Relaxed structures: Fm-3m Al(100) on I4/mmm Gd2BiO2(001)

2 cells of Al(100) on 1 of Gd2BiO2(001), with [010] along [010]; the film is strained by −2.4% and −2.4% in the plane and +2.8% along its normal. The learned potential PET-MAD placed the film on the substrate, for up to three pairs of terminations. DFT then relaxed up to 6 Å on each side of the interface, with the rest of the substrate held and the rest of the film rigid, and the same atoms of each slab alone.

The interface (Al12Bi2Gd4O4), relaxed in r2SCAN+rVV10:
22
Lattice="3.8821 0 0 0 3.8821 0 0 0 38.4" pbc="T T F"
Bi 3.873 0 7.132
Gd 1.93 1.942 9.595
O 1.932 0.001 10.699
O 3.873 1.942 10.7
Gd 3.871 0.003 11.778
Bi 1.941 1.941 13.979
Gd 0 0.003 16.152
O 1.941 0.003 17.314
O 0 1.944 17.314
Gd 1.941 1.944 18.397
Al 1.944 0.004 21.139
Al 0.003 1.945 21.139
Al 0.004 0.004 23.149
Al 1.945 1.946 23.162
Al 1.945 0.004 25.186
Al 0.004 1.946 25.186
Al 0.004 0.005 27.293
Al 1.945 1.946 27.293
Al 1.944 0.004 29.349
Al 0.003 1.945 29.349
Al 0.005 0.002 31.414
Al 1.946 1.943 31.414

The strained slab of Fm-3m Al(100) alone (Al12), relaxed in r2SCAN+rVV10:
12
Lattice="3.8821 0 0 0 3.8821 0 0 0 24" pbc="T T F"
Al 1.949 0.005 6.882
Al 0.008 1.946 6.882
Al 0.007 0.005 8.924
Al 1.948 1.946 8.924
Al 1.948 0.005 10.953
Al 0.007 1.946 10.953
Al 0.006 0.005 13.023
Al 1.948 1.946 13.023
Al 1.947 0.004 15.079
Al 0.006 1.945 15.079
Al 0.007 0.002 17.144
Al 1.948 1.943 17.144

The interface (Al12Bi2Gd4O4), relaxed in r2SCAN+rVV10:
22
Lattice="3.8821 0 0 0 3.8821 0 0 0 38.4" pbc="T T F"
Gd 1.939 1.944 7.629
O 1.94 0.002 8.583
O 3.88 1.944 8.58
Gd 3.878 0.002 9.803
Bi 1.941 1.941 11.853
Gd 0.005 0.006 13.933
O 1.947 0.006 15.112
O 0.006 1.947 15.112
Gd 1.948 1.948 16.195
Bi 0.017 0.012 18.388
Al 1.965 0.018 20.559
Al 0.025 1.958 20.559
Al 1.968 1.96 22.59
Al 0.026 0.019 22.662
Al 1.969 0.02 24.707
Al 0.028 1.961 24.706
Al 0.029 0.02 26.777
Al 1.97 1.961 26.777
Al 1.969 0.019 28.833
Al 0.028 1.96 28.833
Al 0.03 0.018 30.898
Al 1.971 1.959 30.898
